Relaxed point defects in PdAl2 (Fm-3m)

Each is one defect in a periodic cell, named by the atoms that it adds and removes. Nearby atoms may have rearranged, and its site needn't be the most stable one. Unless it was free, the lattice is the bulk crystal's, which may come from another functional.

One interstitial He atom (Al8HePd4), relaxed in r2SCAN with the lattice free:
13
Lattice="0 0 -5.9344 5.9344 0 0 0 -5.9344 0" pbc="T T T"
Al 1.442 -4.47 -4.456
Al 4.438 -4.47 -4.456
Al 1.442 -1.532 -4.456
Al 4.438 -1.532 -4.456
Pd 5.907 -3.001 -2.987
Pd 2.94 -0.034 -2.987
Al 1.442 -4.47 -1.517
Al 4.438 -4.47 -1.517
Al 1.442 -1.532 -1.517
Al 4.438 -1.532 -1.517
Pd 2.94 -3.001 -0.02
He 2.94 -0.034 -0.02
Pd 5.907 -0.034 -0.02
